BaCdAsH (P4/nmm)

This crystal was built from BaMgAsH (P4/nmm; itself a constructed crystal) by replacing Mg by Cd.

Structure relaxed by PBEsol in our DFT code. Relaxed separately: the hybrid HSE06 (our DFT code), the machine-learned potential PET-MAD-S 1.6 and r2SCAN (VASP).

Computing times, on virtual CPUs of a shared AMD EPYC server
Method | k-points | One run
PBEsol (our DFT code) | 8×8×4 | 50 s on 1 CPU
r2SCAN (VASP) | 8×8×4 | not given
TASK (VASP) | 8×8×4 | not given
DD-RSH-CAM (our DFT code) | 4×4×2 | 86 s on 1 CPU
HSE06 (our DFT code) | 8×8×4 | 48 s on 6 CPUs
PET-MAD-S 1.6 | n/a | under 1 s on 1 CPU
One run is the wall time to compute the 8-atom cell from scratch, at fixed geometry with those k-points, plus any analysis of its bands, orbitals and charges, which differs between methods. One run of DD-RSH-CAM (our DFT code) leaves out the run for its permittivity.

The crystal is tetragonal (P4/nmm). Its primitive cell in fractional coordinates:
a, b, c = 4.412, 4.412, 9.049 Å; α, β, γ = 90°, 90°, 90°
H 0 0 0.5
H 0.5 0.5 0.5
Cd 0 0 0
Cd 0.5 0.5 0
As 0.5 0 0.8141
As 0 0.5 0.1859
Ba 0.5 0 0.3446
Ba 0 0.5 0.6554

Ba has 4 H at 2.62 Å.

Property | PBEsol | HSE06 | PET-MAD-S 1.6 | r2SCAN
Band gap (eV) | 0.66 | 1.48 | n/a | 1.16
Formation energy (eV/atom) | −0.643 | −0.727 | −0.767 | −0.768
Volume per atom (Å³) | 22.02 | 23.32 | 23.32 | 23.34
Bulk modulus (GPa) | 40 | 38 | 37 | 40
Harmonic-mean electron mass (m_e) | 0.231 | 0.239 | n/a | n/a
Harmonic-mean hole mass (m_e) | 0.28 | 0.46 | n/a | n/a
Shear modulus (GPa) | 25 | 25 | 25 | 25
Debye temperature from elasticity (K) | 240 | 240 | 239 | 241
Highest TO phonon at Γ (cm⁻¹) | 785 | 793 | 796 | 801

In PBEsol the gap is direct; the valence edge is mainly As p; the conduction edge is mainly Cd s.

At 0 K, PBEsol finds no imaginary vibration at the zone centre.